Relaxed structures from a DFT study of these cases, among others:
- the reaction Sn(CH3)2* + F* + CH4(g) → Sn(CH3)3* + HF(g) at a top Sn atom (originally bonded to 6 F) on SnF4(001)
- the reaction Sn(CH3)3* + F* → Sn vacancy + SnF(CH3)3(g) at a top Sn atom (originally bonded to 6 F) on SnF4(001)
- the reaction Sn* + 4 F* → Sn vacancy + SnF4(g) at a top Sn atom (originally bonded to 6 F) on SnF4(001)
- the reaction Sn* + 4 F* + 3 CH4(g) → Sn vacancy + SnF(CH3)3(g) + 3 HF(g) at a top Sn atom (originally bonded to 6 F) on SnF4(001)
- the etch reaction SnF4(s) + 3 CH4(g) → SnF(CH3)3(g) + 3 HF(g) of bulk SnF4 (I4/mmm)
- the reaction Sn(CH3)2* + F* + Al(CH3)3(g) → Sn(CH3)3* + AlF(CH3)2(g) at a top Sn atom (originally bonded to 6 F) on SnF4(001)
- the reaction Sn* + 4 F* + 3 Al(CH3)3(g) → Sn vacancy + SnF(CH3)3(g) + 3 AlF(CH3)2(g) at a top Sn atom (originally bonded to 6 F) on SnF4(001)
- a top Sn atom (originally bonded to 6 F) carrying 2 CH3 (the surface has 2 F fewer) on SnF4(001)

They can include metastable forms and reference structures, such as a clean host or a free molecule. Learned potentials proposed many of the starting structures, and made any amorphous part.

A slab (3 C, 117 F, 9 H and 30 Sn atoms), relaxed in r2SCAN+rVV10 with the first 40 atoms held:
159
Lattice="12.8433 0 0 0.0001 12.8432 0 0 0 30" pbc="T T F"
F 6.421 -0.001 6
F 2.568 1.284 6
F 11.558 2.568 6
F 7.705 3.852 6
F 3.853 5.136 6
F 0 6.421 6
F 8.99 7.705 6
F 5.137 8.99 6
F 1.284 10.274 6
F 10.274 11.558 6
Sn 6.421 -0.001 7.871
F 4.495 0.642 7.851
F 10.916 0.641 7.852
Sn 2.568 1.284 7.872
F 0.641 1.926 7.852
F 7.064 1.926 7.851
Sn 11.558 2.568 7.872
F 3.21 3.21 7.852
F 9.632 3.211 7.852
Sn 7.705 3.852 7.872
F 5.779 4.495 7.852
F 12.201 4.494 7.852
Sn 3.852 5.137 7.872
F 1.926 5.779 7.852
F 8.348 5.779 7.852
Sn -0.001 6.421 7.871
F 4.495 7.063 7.851
F 10.916 7.063 7.852
Sn 8.99 7.705 7.872
F 0.642 8.347 7.852
F 7.063 8.348 7.852
Sn 5.137 8.989 7.872
F 3.21 9.632 7.852
F 9.633 9.632 7.852
Sn 1.284 10.274 7.872
F 5.779 10.916 7.852
F 12.201 10.916 7.852
Sn 10.274 11.558 7.872
F 1.927 12.2 7.852
F 8.348 12.2 7.852
F 2.537 7.7 9.748
F 6.424 0.006 9.758
F 2.573 1.291 9.763
F 11.557 2.565 9.761
F 1.284 3.848 9.834
F 7.701 3.839 9.761
F 3.85 5.113 9.758
F 10.265 5.134 9.817
F 6.441 6.391 9.751
F 12.835 6.424 9.761
F 9.003 7.704 9.76
F 5.135 8.994 9.763
F 11.545 9.01 9.835
F 1.272 10.284 9.76
F 7.75 10.299 9.796
F 3.831 11.617 9.814
F 10.282 11.569 9.762
F 0.036 0.001 9.868
F 8.978 1.267 9.886
F 5.134 2.522 9.889
Sn 6.416 6.416 11.64
F 4.462 6.978 11.557
Sn 2.565 7.705 11.637
F 7.127 8.323 11.585
F 3.137 9.656 11.59
F 5.805 10.984 11.599
F 10.926 0.637 11.737
F 0.651 1.934 11.748
F 3.215 3.228 11.736
F 9.616 3.22 11.728
Sn 1.284 3.858 11.724
F 5.805 4.486 11.71
F 12.2 4.504 11.707
Sn 10.273 5.141 11.707
F 1.913 5.796 11.696
F 8.334 5.762 11.721
F 10.897 7.078 11.698
F 0.644 8.349 11.702
Sn 11.558 8.999 11.724
F 9.637 9.688 11.748
Sn 7.707 10.268 11.686
F 12.22 10.919 11.736
Sn 3.859 11.546 11.703
Sn 0.012 0.005 11.757
Sn 9 1.282 11.776
F 7.043 1.858 11.796
Sn 5.135 2.564 11.778
F 1.97 12.238 11.797
F 8.31 12.198 11.803
F 4.535 0.605 11.852
F 5.109 8.885 13.122
F 6.369 6.499 13.529
F 2.658 7.769 13.529
F 0.014 0.01 13.64
F 1.3 3.929 13.608
F 10.278 5.175 13.593
F 12.839 6.49 13.644
F 8.954 7.829 13.597
F 11.564 8.988 13.61
F 7.459 10.233 13.573
F 4.04 11.306 13.594
F 2.628 1.338 13.742
F 8.997 1.293 13.658
F 5.134 2.624 13.66
F 11.544 2.608 13.671
F 7.669 3.766 13.726
F 3.886 5.253 13.677
F 1.337 10.321 13.653
F 10.253 11.571 13.74
Sn 5.089 9.126 14.982
F 8.332 5.844 15.356
F 0.706 2.001 15.511
F 12.22 4.568 15.542
Sn 12.807 6.505 15.534
Sn 8.913 7.775 15.487
F 6.907 8.341 15.457
F 0.614 8.426 15.548
F 3.197 9.547 15.525
Sn 1.251 10.368 15.543
Sn 2.69 1.355 15.648
Sn 11.628 2.609 15.563
F 9.677 3.271 15.64
Sn 7.734 3.905 15.61
F 5.796 4.627 15.631
Sn 3.866 5.273 15.563
F 1.939 5.937 15.563
F 10.854 7.123 15.578
F 4.528 7.291 15.556
F 9.565 9.668 15.611
F 12.178 10.955 15.553
Sn 10.18 11.651 15.645
F 1.986 12.242 15.592
F 11.013 0.692 15.664
F 3.184 3.387 15.694
F 8.403 12.323 15.84
F 4.513 0.828 15.857
F 5.616 10.614 15.975
F 7.094 2.09 16.108
F 11.663 2.699 17.439
F 3.907 5.469 17.429
F 12.81 6.5 17.408
F 8.767 7.695 17.355
F 1.366 10.283 17.413
F 2.348 1.43 17.509
F 7.852 4.313 17.456
F 10.485 11.499 17.507
H 6.908 11.545 17.786
H 5.209 12.104 17.806
Sn 6.854 1.364 18.17
H 9.485 0.812 18.279
H 4.423 2.517 18.254
C 6.187 12.201 18.264
H 9.268 2.578 18.492
H 5.666 3.787 18.49
C 8.885 1.593 18.743
C 5.366 2.772 18.733
H 6.125 11.968 19.33
H 8.933 1.462 19.826
H 5.232 2.693 19.813

A slab (3 C, 117 F, 9 H and 30 Sn atoms), relaxed in r2SCAN+rVV10 with the first 40 atoms held:
159
Lattice="12.8433 0 0 0.0001 12.8432 0 0 0 30" pbc="T T F"
F 6.421 -0.001 6
F 2.568 1.284 6
F 11.558 2.568 6
F 7.705 3.852 6
F 3.853 5.136 6
F 0 6.421 6
F 8.99 7.705 6
F 5.137 8.99 6
F 1.284 10.274 6
F 10.274 11.558 6
Sn 6.421 -0.001 7.871
F 4.495 0.642 7.851
F 10.916 0.641 7.852
Sn 2.568 1.284 7.872
F 0.641 1.926 7.852
F 7.064 1.926 7.851
Sn 11.558 2.568 7.872
F 3.21 3.21 7.852
F 9.632 3.211 7.852
Sn 7.705 3.852 7.872
F 5.779 4.495 7.852
F 12.201 4.494 7.852
Sn 3.852 5.137 7.872
F 1.926 5.779 7.852
F 8.348 5.779 7.852
Sn -0.001 6.421 7.871
F 4.495 7.063 7.851
F 10.916 7.063 7.852
Sn 8.99 7.705 7.872
F 0.642 8.347 7.852
F 7.063 8.348 7.852
Sn 5.137 8.989 7.872
F 3.21 9.632 7.852
F 9.633 9.632 7.852
Sn 1.284 10.274 7.872
F 5.779 10.916 7.852
F 12.201 10.916 7.852
Sn 10.274 11.558 7.872
F 1.927 12.2 7.852
F 8.348 12.2 7.852
F 6.42 0.003 9.759
F 12.836 0.002 9.834
F 2.573 1.283 9.763
F 11.554 2.562 9.761
F 1.296 3.842 9.821
F 7.705 3.843 9.763
F 3.856 5.13 9.76
F 10.256 5.13 9.813
F 6.44 6.395 9.796
F 12.838 6.416 9.761
F 2.552 7.697 9.79
F 8.996 7.711 9.761
F 5.14 8.998 9.761
F 11.565 8.995 9.806
F 1.28 10.279 9.761
F 7.716 10.297 9.792
F 3.852 11.586 9.802
F 10.269 11.564 9.761
F 8.98 1.286 9.855
F 5.143 2.562 9.854
F 4.491 7.048 11.639
F 7.073 8.349 11.632
F 3.199 9.633 11.642
Sn 12.838 0.001 11.724
F 10.894 0.598 11.737
Sn 8.989 1.292 11.745
F 0.622 1.927 11.71
Sn 5.137 2.576 11.744
F 3.216 3.223 11.723
F 9.656 3.203 11.726
Sn 1.285 3.849 11.711
F 5.783 4.502 11.728
F 12.204 4.482 11.683
Sn 10.277 5.134 11.702
F 1.93 5.78 11.699
F 8.354 5.792 11.73
Sn 6.425 6.421 11.686
F 10.922 7.066 11.681
Sn 2.572 7.701 11.681
F 0.646 8.341 11.702
Sn 11.562 8.987 11.696
F 9.649 9.68 11.692
Sn 7.711 10.272 11.68
F 12.187 10.915 11.717
F 5.797 10.972 11.696
Sn 3.845 11.558 11.69
F 1.921 12.197 11.712
F 4.53 0.628 11.77
F 7.038 1.861 11.764
F 8.307 12.211 11.758
F 5.12 8.987 13.47
F 2.505 1.291 13.606
F 8.953 1.251 13.634
F 5.138 2.572 13.632
F 7.738 3.838 13.636
F 1.288 3.875 13.598
F 10.372 5.169 13.584
F 0.053 6.414 13.632
F 6.37 6.543 13.571
F 2.624 7.741 13.575
F 9.012 7.823 13.564
F 11.562 8.99 13.586
F 1.311 10.234 13.629
F 7.643 10.246 13.569
F 3.87 11.484 13.577
F 12.796 12.778 13.611
F 11.576 2.47 13.673
F 3.852 5.222 13.666
F 10.071 11.522 13.841
H 7.085 1.111 15.214
F 8.349 5.726 15.217
Sn 5.154 8.994 15.349
Sn 8.991 7.561 15.434
F 4.422 0.499 15.549
Sn 2.657 1.235 15.505
F 0.68 1.857 15.532
Sn 0.024 6.372 15.52
F 10.948 7.044 15.508
F 0.681 8.315 15.547
Sn 1.271 10.254 15.515
F 5.987 10.832 15.53
Sn 11.608 2.495 15.566
F 3.23 3.221 15.565
F 9.78 3.29 15.594
Sn 7.71 3.703 15.578
F 12.306 4.43 15.58
F 5.807 4.657 15.552
Sn 3.888 5.131 15.555
F 1.97 5.814 15.586
F 7.051 8.318 15.566
F 3.277 9.664 15.586
F 12.166 10.834 15.557
F 1.842 12.173 15.565
F 10.807 0.581 15.678
F 4.479 7.159 15.687
F 9.608 9.516 15.725
Sn 10.225 11.473 15.717
C 7.046 1.772 16.072
F 8.27 11.875 16.2
H 6.023 1.874 16.419
H 7.704 1.443 16.876
F 8.945 7.44 17.316
F 5.338 9.32 17.313
F 2.526 1.291 17.397
F 11.661 2.46 17.444
F 7.916 4.414 17.356
F 3.855 5.169 17.434
F 12.827 6.429 17.395
F 1.341 10.21 17.393
Sn 6.685 11.125 17.482
F 10.513 11.43 17.583
H 4.288 12.224 17.764
H 5.498 0.645 18.067
H 8.475 9.194 18.138
C 5.236 12.452 18.244
C 8.008 10.01 18.678
H 8.759 10.703 19.052
H 5.191 12.24 19.313
H 7.388 9.617 19.484

A slab (3 C, 117 F, 9 H and 30 Sn atoms), relaxed in r2SCAN+rVV10 with the first 40 atoms held:
159
Lattice="12.8433 0 0 0.0001 12.8432 0 0 0 30" pbc="T T F"
F 6.421 -0.001 6
F 2.568 1.284 6
F 11.558 2.568 6
F 7.705 3.852 6
F 3.853 5.136 6
F 0 6.421 6
F 8.99 7.705 6
F 5.137 8.99 6
F 1.284 10.274 6
F 10.274 11.558 6
Sn 6.421 -0.001 7.871
F 4.495 0.642 7.851
F 10.916 0.641 7.852
Sn 2.568 1.284 7.872
F 0.641 1.926 7.852
F 7.064 1.926 7.851
Sn 11.558 2.568 7.872
F 3.21 3.21 7.852
F 9.632 3.211 7.852
Sn 7.705 3.852 7.872
F 5.779 4.495 7.852
F 12.201 4.494 7.852
Sn 3.852 5.137 7.872
F 1.926 5.779 7.852
F 8.348 5.779 7.852
Sn -0.001 6.421 7.871
F 4.495 7.063 7.851
F 10.916 7.063 7.852
Sn 8.99 7.705 7.872
F 0.642 8.347 7.852
F 7.063 8.348 7.852
Sn 5.137 8.989 7.872
F 3.21 9.632 7.852
F 9.633 9.632 7.852
Sn 1.284 10.274 7.872
F 5.779 10.916 7.852
F 12.201 10.916 7.852
Sn 10.274 11.558 7.872
F 1.927 12.2 7.852
F 8.348 12.2 7.852
F 6.42 0.003 9.759
F 12.836 0.002 9.834
F 2.573 1.283 9.763
F 11.554 2.562 9.761
F 1.296 3.842 9.821
F 7.705 3.843 9.763
F 3.856 5.131 9.76
F 10.257 5.13 9.813
F 6.44 6.396 9.797
F 12.838 6.416 9.761
F 2.552 7.698 9.79
F 8.996 7.712 9.761
F 5.14 8.999 9.761
F 11.566 8.995 9.806
F 1.28 10.279 9.761
F 7.715 10.297 9.792
F 3.852 11.586 9.803
F 10.269 11.564 9.761
F 8.98 1.286 9.853
F 5.143 2.561 9.855
F 4.491 7.049 11.639
F 7.073 8.35 11.634
F 3.2 9.633 11.643
Sn 12.838 0.002 11.724
F 10.894 0.598 11.736
Sn 8.989 1.292 11.743
F 0.623 1.927 11.711
Sn 5.137 2.576 11.745
F 3.216 3.222 11.723
F 9.656 3.204 11.726
Sn 1.285 3.849 11.712
F 5.782 4.502 11.727
F 12.204 4.482 11.684
Sn 10.277 5.135 11.702
F 1.93 5.78 11.699
F 8.355 5.793 11.729
Sn 6.426 6.421 11.687
F 10.922 7.066 11.681
Sn 2.572 7.702 11.681
F 0.646 8.342 11.702
Sn 11.562 8.987 11.696
F 9.649 9.68 11.692
Sn 7.711 10.272 11.681
F 12.188 10.916 11.718
F 5.797 10.972 11.698
Sn 3.846 11.558 11.691
F 1.921 12.197 11.713
F 4.53 0.628 11.772
F 7.039 1.861 11.764
F 8.307 12.211 11.758
F 5.121 8.988 13.473
F 2.504 1.292 13.609
F 8.956 1.251 13.632
F 5.138 2.573 13.632
F 7.735 3.841 13.635
F 1.288 3.875 13.599
F 10.372 5.169 13.583
F 0.053 6.414 13.632
F 6.37 6.543 13.571
F 2.624 7.741 13.575
F 9.011 7.823 13.565
F 11.562 8.99 13.586
F 1.312 10.234 13.631
F 7.644 10.247 13.57
F 3.87 11.484 13.578
F 12.796 12.779 13.611
F 11.58 2.468 13.672
F 3.854 5.22 13.666
F 10.072 11.522 13.841
H 7.101 1.113 15.2
F 8.348 5.726 15.217
Sn 8.99 7.56 15.435
Sn 5.154 8.996 15.352
Sn 2.656 1.235 15.508
F 0.68 1.86 15.537
Sn 0.023 6.372 15.52
F 10.948 7.045 15.509
F 0.682 8.314 15.547
Sn 1.272 10.254 15.516
F 5.99 10.834 15.533
F 4.42 0.496 15.553
Sn 11.606 2.496 15.566
F 3.233 3.22 15.568
F 9.778 3.288 15.587
Sn 7.709 3.704 15.577
F 12.304 4.431 15.579
F 5.808 4.659 15.557
Sn 3.888 5.131 15.555
F 1.97 5.812 15.584
F 7.05 8.318 15.569
F 3.277 9.666 15.587
F 12.166 10.833 15.559
F 1.839 12.174 15.567
F 10.809 0.579 15.679
F 4.478 7.16 15.69
F 9.607 9.515 15.724
Sn 10.227 11.472 15.718
C 7.049 1.769 16.062
F 8.272 11.877 16.2
H 6.021 1.859 16.399
H 7.703 1.44 16.869
F 8.945 7.44 17.316
F 5.337 9.323 17.316
F 2.525 1.288 17.4
F 11.654 2.462 17.444
F 7.921 4.412 17.356
F 3.852 5.17 17.434
F 12.828 6.428 17.395
F 1.339 10.209 17.394
Sn 6.694 11.123 17.484
F 10.509 11.425 17.584
H 4.32 12.286 17.757
H 5.567 0.658 18.108
H 8.529 9.225 18.123
C 5.268 12.47 18.255
C 8.014 10.002 18.677
H 8.727 10.707 19.101
H 5.202 12.235 19.318
H 7.385 9.557 19.448

A molecule (3 C, 1 F, 9 H and 1 Sn atoms), relaxed in r2SCAN+rVV10:
14
pbc="F F F"
Sn -0.008 -0.316 0.082
F -0.056 -2.201 0.566
C -0.146 0.675 1.972
H 0.703 0.391 2.592
H -0.148 1.757 1.844
H -1.066 0.374 2.47
C -1.72 -0.096 -1.181
H -1.811 0.929 -1.537
H -1.624 -0.762 -2.037
H -2.617 -0.361 -0.624
C 1.877 -0.118 -0.909
H 2.673 -0.424 -0.232
H 1.893 -0.76 -1.789
H 2.048 0.913 -1.217
